Relaxed structures from a DFT study of these cases:
- N on Si's site with added H near the interface of Al2O3 on Si(001)
- N on Si's site near the interface of Al2O3 on Si(001)

They can include metastable forms and reference structures, such as a clean host or a free molecule. Learned potentials proposed many of the starting structures, and made any amorphous part.

A periodic cell (Al54H5NO93Si103), relaxed in HSE06:
256
Lattice="10.8885 0 0 0 10.8885 0 0.0498 0.3116 31.9149" pbc="T T T"
O 1.448 4.217 0.089
O 4.042 7.078 0.135
Si 5.118 5.908 0.538
Si 6.021 10.408 0.513
Si 8.382 2.568 0.559
Si 0.24 5.274 0.55
Si 10.713 0.444 0.683
Si 2.567 3.166 0.721
Si 3.043 8.232 0.735
Si 7.755 8.748 0.665
Si 1.4 6.932 1.835
Si 6.895 1.312 1.861
Si 9.575 4.145 1.9
Si 6.82 6.955 1.854
Si 9.525 9.683 1.888
Si 1.444 1.532 1.986
Si 4.131 4.316 1.986
Si 4.326 9.656 2.013
Si 5.543 2.821 3.166
Si 8.222 5.575 3.182
Si 0.06 8.299 3.19
Si 2.866 0.138 3.251
Si 0.028 2.838 3.344
Si 2.741 5.633 3.327
Si 8.248 0.111 3.361
Si 5.567 8.25 3.385
Si 4.188 1.517 4.614
Si 6.886 4.194 4.564
Si 9.588 6.937 4.575
Si 1.453 9.65 4.569
Si 9.606 1.47 4.705
Si 1.419 4.219 4.659
Si 4.144 6.932 4.689
Si 6.923 9.612 4.716
Si 0.125 0.104 5.993
Si 5.542 0.141 5.988
Si 2.807 2.852 5.989
Si 8.226 2.857 5.986
Si 5.531 5.54 5.975
Si 0.056 5.587 5.978
Si 2.794 8.318 5.991
Si 8.283 8.251 6.037
Si 4.176 4.199 7.346
Si 9.604 4.196 7.336
Si 1.445 6.937 7.334
Si 4.185 9.661 7.338
Si 1.479 1.466 7.375
Si 6.886 1.5 7.375
Si 6.899 6.881 7.375
Si 9.645 9.648 7.354
Si 2.883 0.125 8.732
Si 8.276 0.13 8.706
Si 0.069 2.828 8.704
Si 5.521 2.861 8.734
Si 8.25 5.494 8.732
Si 2.822 5.57 8.685
Si 0.11 8.296 8.694
Si 5.546 8.3 8.704
Si 1.459 4.191 10.026
Si 9.632 6.901 9.993
Si 1.504 9.636 10.033
Si 4.236 1.486 10.132
Si 9.602 1.479 10.12
Si 6.894 4.149 10.149
Si 4.202 6.913 10.056
Si 6.923 9.665 10.076
Si 8.28 8.228 11.347
Si 2.787 2.828 11.412
Si 0.101 5.573 11.35
Si 2.834 8.264 11.398
Si 0.154 10.991 11.376
Si 5.672 0.184 11.524
Si 5.585 5.605 11.461
Si 8.199 2.755 11.58
Si 9.744 9.503 12.623
Si 4.19 4.185 12.703
Si 9.552 4.306 12.69
Si 1.472 6.877 12.737
Si 4.206 9.69 12.664
Si 1.4 1.501 12.803
Si 6.947 7.003 12.847
Si 6.911 1.452 13.232
H 8.902 10.332 13.511
Si 10.725 2.856 14.028
Si 2.857 5.509 14.026
Si 2.864 10.993 14.05
Si 0.108 8.211 14.086
Si 5.644 8.556 14.086
Si 8.3 5.605 14.219
Si 5.413 2.946 14.273
N 7.705 0.681 14.683
Si 4.18 7.08 15.22
Si 1.334 4.181 15.316
Si 1.414 9.691 15.332
Si 9.153 1.557 15.41
Si 6.934 10.117 15.541
Si 3.991 1.521 15.579
Si 6.821 4.332 15.594
Si 9.637 7.02 15.624
Si 0.21 0.547 16.298
Si 1.955 2.251 16.504
Si 5.778 6.166 16.619
Si 2.661 8.177 16.59
Si 0.498 5.837 16.725
Si 8.108 8.418 16.855
O 6.857 7.357 16.999
Si 5.541 0.538 17.096
Si 7.906 2.801 17.064
O 1.612 6.996 17.091
O 6.87 1.518 17.563
H 10.84 0.251 17.737
O 3.557 8.739 17.795
H 5.152 5.692 17.866
O 2.04 2.323 18.162
O 0.404 5.082 18.179
O 8.582 8.945 18.297
O 8.329 3.38 18.488
O 5.152 0.406 18.731
Al 0.976 3.642 19.227
Al 1.552 0.872 19.282
O 1.413 10.06 19.253
Al 6.974 0.925 19.416
Al 3.707 8.263 19.441
O 8.734 0.659 19.623
O 2.424 4.645 19.609
O 5.414 7.621 19.601
O 0.296 2.066 19.709
Al 1.108 6.061 19.736
O 5.313 4.723 19.823
O 7.859 5.629 19.845
Al 8.627 9.688 19.903
O 2.204 7.486 19.973
Al 7.644 3.79 20.148
Al 6.192 6.144 20.065
O 10.644 7.23 20.074
O 6.556 2.345 20.312
Al 0.81 8.802 20.337
O 6.881 10.18 20.281
Al 4.394 0.22 20.401
O 2.85 1.071 20.488
O 0.19 4.705 20.546
Al 3.829 4.428 20.591
Al 9.792 1.615 20.655
Al 9.079 6.64 20.688
O 4.253 9.412 20.674
O 10.13 9.652 20.81
Al 6.007 8.738 20.942
O 8.045 8.124 21.052
O 9.048 3.153 21.185
O 4.089 3.039 21.643
O 6.079 6.617 21.799
O 5.213 0.745 21.89
Al 2.758 1.92 22.045
O 3.364 5.507 22.018
O 10.574 0.941 22.062
Al 5.822 2.518 22.054
O 6.901 4.073 22.058
Al 10.399 4.445 22.137
O 1.346 9.215 22.1
O 9.044 5.707 22.219
O 1.481 3.137 22.373
Al 10.613 10.042 22.52
O 6.194 9.151 22.712
Al 4.623 6.471 22.756
O 7.337 1.682 22.898
Al 8.174 8.455 22.866
Al 6.641 10.943 22.896
Al 8.291 3.135 22.982
Al 2.136 4.654 22.991
O 0.682 5.615 23.042
Al 7.194 5.591 23.099
O 9.965 8.31 23.173
O 2.134 0.904 23.319
O 3.959 7.975 23.253
O 8.321 10.224 23.253
Al 2.399 8.773 23.396
Al 0.394 1.818 23.519
O 10.038 3.183 23.454
Al 10.875 7 23.941
O 5.273 2.741 23.968
O 5.455 5.579 23.992
O 7.626 7.167 23.95
O 10.726 10.818 24.25
O 7.93 4.368 24.31
Al 4.957 9.184 24.266
O 2.961 4.145 24.443
O 5.701 10.834 24.477
O 1.443 7.843 24.564
Al 4.728 4.21 24.706
O 3.173 9.763 24.703
Al 9.111 10.478 24.837
Al 2.12 0.443 25.073
Al 5.062 1.429 25.084
O 1.026 2.059 25.295
O 10.253 6.147 25.354
Al 8.863 5.067 25.592
Al 7.382 7.689 25.643
O 5.693 8.308 25.643
O 3.429 1.568 25.671
O 8.544 9.043 25.701
Al 2.32 3.139 25.852
O 8.524 0.594 26.189
Al 1.986 8.439 26.188
O 7.723 6.112 26.441
O 1.43 10.222 26.439
O 4.494 4.345 26.483
O 5.86 2.005 26.568
O 1.847 4.884 26.612
O 9.857 4.225 26.813
O 3.458 7.439 26.753
Al 0.269 5.744 26.919
Al 3.405 5.707 27.067
Al 7.341 1.367 27.192
O 0.786 7.518 27.172
Al 5.186 8.12 27.421
Al 8.22 9.759 27.358
O 2.765 2.872 27.718
Al 4.734 2.868 27.691
O 7.238 8.292 27.671
Al 0.413 10.859 27.756
O 9.931 9.729 27.947
Al 9.666 2.982 28.002
O 7.956 2.646 28.183
Al 7.615 6.594 28.168
O 7.05 10.886 28.231
O 10.616 1.523 28.335
O 5.65 6.544 28.257
O 4.689 9.425 28.397
Al 10.635 8.141 28.473
O 9.427 6.902 28.551
O 0.499 5.237 28.682
O 4.442 1.357 28.802
Al 1.903 4.204 28.793
O 3.325 5.274 28.839
O 1.808 10.953 28.938
Al 2.713 1.552 28.956
O 5.613 3.781 28.962
Al 5.459 10.749 29.143
O 7.964 5.227 29.291
Al 5.006 5.402 29.417
Al 7.295 3.64 29.546
Al 9.814 5.416 29.631
O 9.9 3.514 29.686
O 1.648 2.722 29.858
O 0.569 8.613 29.857
Al 10.868 2.087 30.175
Al 1.419 9.949 30.38
O 5.723 10.899 30.862
O 0.427 0.45 31.038
O 5.53 5.562 31.032
O 7.55 3.168 31.171
O 10.309 5.994 31.187
H 8.223 8.681 31.198
H 3.397 2.842 31.54
O 2.608 9.587 31.526
O 9.803 1.985 31.891

A periodic cell (Al54H5NO93Si103, charge -1, net moment 1 μB), relaxed in HSE06:
256
Lattice="10.8885 0 0 0 10.8885 0 0.0498 0.3116 31.9149" pbc="T T T"
O 1.42 4.22 0.096
O 4.015 7.092 0.127
Si 8.367 2.586 0.544
Si 0.221 5.288 0.547
Si 5.093 5.924 0.533
Si 6.001 10.426 0.502
Si 10.693 0.468 0.67
Si 2.542 3.174 0.724
Si 3.024 8.251 0.732
Si 7.726 8.761 0.659
Si 6.87 1.334 1.837
Si 1.373 6.953 1.823
Si 9.547 4.165 1.891
Si 6.789 6.973 1.852
Si 9.495 9.707 1.873
Si 1.415 1.546 1.988
Si 4.104 4.333 1.98
Si 4.305 9.674 2.006
Si 5.516 2.83 3.147
Si 2.836 0.148 3.244
Si 8.189 5.589 3.173
Si 0.024 8.318 3.171
Si 8.208 0.135 3.344
Si 10.881 2.857 3.339
Si 2.707 5.65 3.314
Si 5.534 8.267 3.383
Si 6.85 4.203 4.547
Si 4.16 1.532 4.597
Si 1.383 4.243 4.649
Si 9.552 6.959 4.561
Si 1.411 9.664 4.554
Si 9.559 1.492 4.692
Si 4.101 6.948 4.679
Si 6.885 9.64 4.707
Si 5.487 5.543 5.948
Si 0.072 0.117 5.968
Si 5.492 0.151 5.989
Si 2.779 2.87 5.964
Si 8.188 2.88 5.984
Si 0.02 5.616 5.967
Si 2.739 8.325 5.981
Si 8.243 8.277 6.017
Si 1.43 1.489 7.322
Si 4.135 4.215 7.335
Si 9.564 4.241 7.327
Si 6.844 6.901 7.327
Si 1.398 6.955 7.349
Si 4.111 9.668 7.332
Si 9.614 9.655 7.345
Si 6.848 1.51 7.36
Si 2.767 0.126 8.704
Si 8.238 0.13 8.685
Si 0.062 2.871 8.655
Si 5.478 2.87 8.71
Si 2.78 5.581 8.691
Si 8.21 5.573 8.704
Si 0.062 8.313 8.722
Si 5.462 8.267 8.665
Si 4.124 1.49 10.047
Si 9.612 1.512 10.031
Si 1.416 4.219 10.043
Si 9.572 6.952 10.046
Si 6.85 9.617 9.99
Si 6.852 4.222 10.07
Si 4.129 6.918 10.093
Si 1.423 9.655 10.094
Si 5.535 0.126 11.334
Si 0.06 0.151 11.426
Si 2.753 2.829 11.403
Si 8.228 2.851 11.391
Si 0.054 5.604 11.379
Si 8.193 8.287 11.399
Si 5.54 5.589 11.466
Si 2.766 8.281 11.46
Si 7.063 1.283 12.708
Si 4.22 4.094 12.72
Si 9.558 4.27 12.712
Si 4.216 9.664 12.704
Si 9.377 9.838 12.709
Si 1.399 1.505 12.828
Si 1.321 6.962 12.821
Si 6.894 6.968 12.877
N 8.236 0.134 13.366
Si 2.825 5.484 14.007
Si 5.581 2.654 14.119
Si 10.84 2.929 14.093
Si 2.856 10.968 14.065
Si 8.268 5.543 14.217
Si 5.553 8.425 14.184
Si 10.702 8.374 14.178
H 7.908 10.701 14.297
Si 4.128 6.966 15.24
Si 1.399 9.658 15.343
Si 1.458 4.169 15.371
Si 6.849 4.091 15.473
Si 4.164 1.389 15.572
Si 9.561 1.756 15.67
Si 9.52 6.913 15.73
Si 6.741 9.589 15.887
Si 0.496 0.61 16.427
Si 5.598 5.731 16.549
Si 2.219 2.266 16.565
Si 2.639 8.12 16.609
Si 0.499 5.776 16.762
Si 7.894 2.693 17.093
O 1.53 7.009 17.132
Si 7.832 7.975 17.142
Si 5.602 0.303 17.157
O 6.749 6.605 17.517
O 6.931 1.351 17.573
H 4.75 5.106 17.592
O 3.527 8.704 17.803
H 0.232 0.28 17.855
O 2.227 2.341 18.232
O 0.459 5.024 18.221
O 8.155 3.391 18.495
O 8.392 8.584 18.533
O 5.189 0.338 18.803
Al 1.147 3.617 19.248
Al 1.645 0.847 19.313
O 1.517 10.027 19.316
Al 6.368 6.212 19.35
Al 6.99 0.879 19.46
O 2.59 4.689 19.55
Al 3.726 8.289 19.467
O 8.757 0.597 19.631
O 5.419 7.639 19.557
O 0.368 2.055 19.679
O 5.555 4.737 19.738
O 7.968 5.673 19.822
Al 1.192 6.043 19.75
O 2.251 7.476 20.006
Al 8.606 9.628 19.997
O 10.709 7.19 20.111
Al 7.515 3.848 20.168
O 6.56 2.289 20.361
Al 0.862 8.772 20.368
O 6.878 10.164 20.43
O 2.939 1.03 20.52
Al 4.02 4.485 20.525
Al 4.471 11.026 20.476
Al 9.823 1.637 20.61
O 0.399 4.648 20.603
Al 9.105 6.692 20.698
O 4.29 9.337 20.781
O 10.175 9.624 20.806
O 9.048 3.173 21.131
Al 6.054 8.552 21.063
O 8.102 8.149 21.153
O 4.181 3.082 21.583
O 6.111 6.742 21.791
O 5.179 0.753 21.995
O 10.609 0.95 22.03
O 6.918 4.093 22.041
O 3.447 5.516 21.967
Al 2.916 1.895 22.062
Al 5.856 2.513 22.081
Al 10.427 4.485 22.113
O 1.38 9.206 22.121
O 9.094 5.727 22.205
O 1.613 3.085 22.401
Al 10.656 10.054 22.512
Al 4.675 6.507 22.721
O 6.242 9.154 22.813
O 7.362 1.7 22.922
Al 8.335 3.155 22.936
Al 2.203 4.658 22.925
Al 8.222 8.479 22.94
Al 6.676 10.943 22.912
O 0.742 5.619 23.038
Al 7.21 5.64 23.04
O 10.011 8.331 23.208
O 2.211 0.869 23.309
O 3.987 7.977 23.3
O 8.377 10.258 23.268
Al 0.482 1.859 23.443
O 10.096 3.204 23.389
Al 2.439 8.784 23.415
Al 0.04 7.005 23.933
O 5.272 2.759 23.962
O 5.498 5.598 23.962
O 7.695 7.158 23.985
O 10.794 10.825 24.244
O 7.973 4.388 24.27
Al 5.003 9.187 24.293
O 2.993 4.206 24.433
O 5.74 10.847 24.525
O 1.481 7.845 24.575
Al 4.76 4.247 24.686
O 3.192 9.749 24.767
Al 9.176 10.504 24.841
Al 2.123 0.455 25.062
Al 5.076 1.444 25.078
O 1.057 2.089 25.249
O 10.285 6.167 25.347
Al 8.882 5.095 25.561
O 3.444 1.586 25.665
Al 7.419 7.7 25.657
O 5.731 8.308 25.67
O 8.57 9.071 25.703
Al 2.348 3.161 25.81
O 8.579 0.619 26.199
Al 2.032 8.478 26.175
O 1.44 10.254 26.448
O 4.525 4.375 26.47
O 7.752 6.122 26.453
O 5.883 2.034 26.556
O 1.865 4.894 26.626
O 9.873 4.249 26.797
O 3.489 7.458 26.763
Al 0.287 5.775 26.908
Al 3.428 5.727 27.047
Al 7.364 1.388 27.168
O 0.821 7.548 27.171
Al 5.208 8.133 27.428
Al 8.246 9.783 27.356
O 2.793 2.89 27.694
Al 4.754 2.894 27.67
O 7.278 8.315 27.688
Al 0.424 10.885 27.753
Al 9.68 3.007 27.981
O 9.951 9.752 27.961
O 7.974 2.666 28.168
Al 7.642 6.616 28.172
O 7.066 10.912 28.216
O 10.635 1.552 28.323
O 5.684 6.569 28.271
O 4.708 9.439 28.401
O 9.455 6.922 28.548
Al 10.665 8.161 28.469
Al 1.921 4.228 28.735
O 0.514 5.26 28.675
O 4.46 1.379 28.788
O 3.346 5.294 28.82
Al 2.732 1.577 28.933
O 5.631 3.801 28.949
O 1.819 10.982 28.942
Al 5.475 10.774 29.126
O 7.983 5.25 29.295
Al 5.021 5.418 29.407
Al 7.314 3.659 29.525
Al 9.833 5.435 29.618
O 9.909 3.534 29.673
O 1.666 2.754 29.828
O 0.582 8.631 29.867
Al 10.889 2.117 30.15
Al 1.421 9.979 30.376
O 5.717 10.919 30.849
O 0.423 0.482 31.029
O 5.516 5.575 31.033
O 7.542 3.183 31.153
O 10.301 6.014 31.181
H 8.193 8.688 31.194
O 2.6 9.621 31.533
H 3.372 2.839 31.55
O 9.79 2.01 31.884

A periodic cell (Al54H5NO93Si103, charge -1, net moment 1 μB), relaxed in HSE06:
256
Lattice="10.8885 0 0 0 10.8885 0 0.0498 0.3116 31.9149" pbc="T T T"
O 1.427 4.222 0.08
O 4.027 7.086 0.119
Si 8.374 2.579 0.548
Si 0.226 5.285 0.542
Si 5.104 5.92 0.533
Si 6.005 10.419 0.503
Si 10.699 0.457 0.676
Si 2.547 3.175 0.715
Si 3.033 8.244 0.723
Si 7.733 8.758 0.655
Si 6.875 1.327 1.836
Si 1.38 6.95 1.815
Si 6.799 6.969 1.849
Si 9.557 4.159 1.889
Si 9.5 9.7 1.874
Si 1.424 1.545 1.982
Si 4.11 4.329 1.975
Si 4.309 9.669 2.002
Si 5.523 2.828 3.142
Si 2.844 0.147 3.24
Si 8.2 5.586 3.169
Si 0.034 8.314 3.167
Si 8.215 0.131 3.343
Si 10.892 2.854 3.336
Si 2.715 5.649 3.307
Si 5.543 8.265 3.378
Si 6.859 4.2 4.54
Si 1.419 9.663 4.548
Si 4.168 1.532 4.593
Si 1.393 4.243 4.644
Si 9.563 6.956 4.557
Si 9.568 1.489 4.687
Si 4.11 6.947 4.673
Si 6.892 9.637 4.703
Si 5.497 5.542 5.94
Si 0.082 0.117 5.962
Si 5.502 0.153 5.984
Si 2.789 2.871 5.959
Si 8.198 2.879 5.978
Si 0.032 5.616 5.964
Si 2.748 8.326 5.972
Si 8.255 8.277 6.011
Si 1.437 1.492 7.316
Si 4.146 4.218 7.33
Si 9.578 4.237 7.32
Si 6.857 6.897 7.316
Si 1.41 6.957 7.343
Si 4.118 9.671 7.322
Si 9.623 9.656 7.339
Si 6.858 1.512 7.356
Si 5.472 8.266 8.646
Si 2.776 0.133 8.694
Si 8.253 0.137 8.678
Si 0.073 2.871 8.657
Si 5.492 2.878 8.706
Si 2.791 5.584 8.685
Si 8.225 5.568 8.694
Si 0.075 8.317 8.714
Si 4.126 1.502 10.036
Si 9.621 1.517 10.038
Si 1.431 4.223 10.042
Si 9.595 6.941 10.03
Si 6.859 9.618 9.965
Si 6.872 4.223 10.069
Si 4.146 6.924 10.08
Si 1.429 9.67 10.085
Si 5.536 0.125 11.301
Si 0.067 0.154 11.435
Si 2.763 2.836 11.411
Si 8.234 2.849 11.404
Si 0.068 5.601 11.384
Si 2.775 8.29 11.435
Si 8.199 8.271 11.358
Si 5.554 5.593 11.454
Si 7.046 1.255 12.692
Si 4.245 4.103 12.718
Si 9.578 4.264 12.724
Si 4.205 9.691 12.677
Si 9.362 9.806 12.672
Si 1.391 1.532 12.842
Si 1.352 6.974 12.803
Si 6.922 6.967 12.858
N 8.139 10.904 13.316
Si 2.872 5.517 13.999
Si 5.637 2.69 14.12
Si 5.555 8.438 14.118
Si 10.747 8.402 14.137
Si 2.874 11.002 14.06
H 8.449 0.347 14.249
Si 10.831 2.933 14.15
Si 8.294 5.558 14.217
Si 1.485 4.21 15.345
Si 4.196 6.962 15.263
Si 1.424 9.691 15.339
Si 4.174 1.464 15.549
Si 6.899 4.114 15.508
Si 9.509 1.68 15.633
Si 9.577 6.96 15.679
Si 6.627 9.56 15.917
Si 0.525 0.672 16.391
Si 2.231 2.319 16.543
Si 5.706 5.794 16.617
Si 2.676 8.138 16.578
Si 0.529 5.813 16.732
Si 5.614 0.435 17.131
Si 8.029 2.718 17.092
O 1.571 7.031 17.123
Si 7.92 8 17.107
O 6.861 6.735 17.386
O 6.976 1.386 17.567
H 4.869 5.204 17.683
H 0.326 0.331 17.836
O 3.554 8.732 17.785
O 2.191 2.386 18.216
O 0.448 5.069 18.199
O 8.238 3.359 18.541
O 8.485 8.666 18.466
O 5.186 0.41 18.769
Al 1.609 0.859 19.248
Al 1.07 3.632 19.218
O 1.516 10.031 19.331
Al 7.017 0.91 19.425
Al 3.699 8.304 19.444
O 8.776 0.605 19.631
O 2.502 4.677 19.605
O 5.404 7.642 19.606
O 0.351 2.061 19.686
Al 1.155 6.047 19.746
O 5.427 4.713 19.836
O 7.917 5.629 19.896
Al 6.257 6.186 19.996
O 2.239 7.477 20.005
Al 8.631 9.633 19.954
O 10.692 7.204 20.121
Al 7.597 3.794 20.174
Al 4.432 0.227 20.423
O 6.569 2.296 20.364
Al 0.853 8.777 20.368
O 6.898 10.179 20.352
O 2.889 1.076 20.491
Al 9.832 1.617 20.623
Al 3.909 4.434 20.576
O 0.281 4.67 20.57
Al 9.114 6.65 20.715
O 4.267 9.419 20.707
O 10.164 9.622 20.82
Al 5.999 8.725 20.979
O 8.075 8.119 21.114
O 9.063 3.142 21.185
O 4.126 3.048 21.645
O 6.105 6.63 21.772
O 5.2 0.741 21.951
O 10.601 0.938 22.048
Al 2.808 1.904 22.048
O 3.409 5.499 22.012
Al 5.841 2.504 22.083
O 6.924 4.063 22.073
Al 10.425 4.435 22.131
O 1.368 9.199 22.13
O 9.088 5.706 22.248
O 1.528 3.11 22.401
Al 10.646 10.043 22.518
Al 4.659 6.473 22.739
O 6.198 9.144 22.751
O 7.351 1.676 22.94
Al 8.205 8.453 22.898
Al 6.654 10.936 22.909
Al 8.323 3.121 22.976
Al 2.172 4.646 22.972
O 0.718 5.602 23.051
Al 7.228 5.586 23.09
O 9.99 8.315 23.205
O 2.168 0.884 23.322
O 3.981 7.962 23.27
O 8.334 10.222 23.266
Al 2.424 8.755 23.413
Al 0.43 1.821 23.497
O 10.069 3.178 23.451
Al 10.902 6.987 23.937
O 5.282 2.746 23.98
O 5.488 5.582 23.982
O 7.649 7.156 23.963
O 10.748 10.823 24.25
O 7.955 4.36 24.313
Al 4.979 9.177 24.277
O 2.982 4.163 24.45
O 5.721 10.828 24.508
O 1.467 7.824 24.577
Al 4.751 4.223 24.703
O 3.186 9.742 24.734
Al 9.135 10.479 24.837
Al 2.131 0.439 25.072
Al 5.075 1.428 25.085
O 1.045 2.058 25.29
O 10.271 6.153 25.359
Al 8.88 5.072 25.588
Al 7.399 7.687 25.647
O 3.443 1.565 25.674
O 5.712 8.298 25.654
O 8.557 9.045 25.706
Al 2.338 3.138 25.839
O 8.547 0.593 26.196
Al 2.009 8.448 26.185
O 7.739 6.113 26.448
O 1.437 10.227 26.441
O 4.517 4.356 26.483
O 5.873 2.011 26.569
O 1.859 4.883 26.629
O 9.873 4.232 26.814
O 3.475 7.441 26.76
Al 0.282 5.757 26.919
Al 3.422 5.71 27.062
Al 7.354 1.37 27.184
O 0.807 7.529 27.179
Al 5.199 8.122 27.423
Al 8.232 9.765 27.358
O 2.783 2.876 27.707
Al 4.746 2.875 27.684
O 7.253 8.3 27.682
Al 0.418 10.869 27.749
Al 9.674 2.988 27.994
O 9.941 9.736 27.952
O 7.966 2.653 28.173
Al 7.627 6.602 28.17
O 7.059 10.893 28.229
O 10.622 1.531 28.33
O 5.665 6.55 28.262
O 4.696 9.43 28.391
O 9.44 6.909 28.546
Al 10.649 8.148 28.474
O 0.509 5.25 28.684
O 4.449 1.363 28.796
Al 1.912 4.214 28.764
O 3.337 5.279 28.834
Al 2.721 1.56 28.945
O 1.812 10.963 28.934
O 5.622 3.786 28.958
Al 5.464 10.756 29.133
O 7.973 5.235 29.288
Al 5.015 5.406 29.415
Al 7.305 3.647 29.532
Al 9.822 5.424 29.622
O 9.905 3.523 29.678
O 1.654 2.734 29.838
O 0.569 8.621 29.867
Al 10.875 2.1 30.167
Al 1.416 9.964 30.376
O 5.714 10.906 30.851
O 0.424 0.465 31.032
O 5.529 5.571 31.031
O 7.546 3.174 31.156
O 10.296 6.009 31.179
H 8.198 8.688 31.187
H 3.378 2.845 31.538
O 2.613 9.606 31.513
O 9.796 1.999 31.879
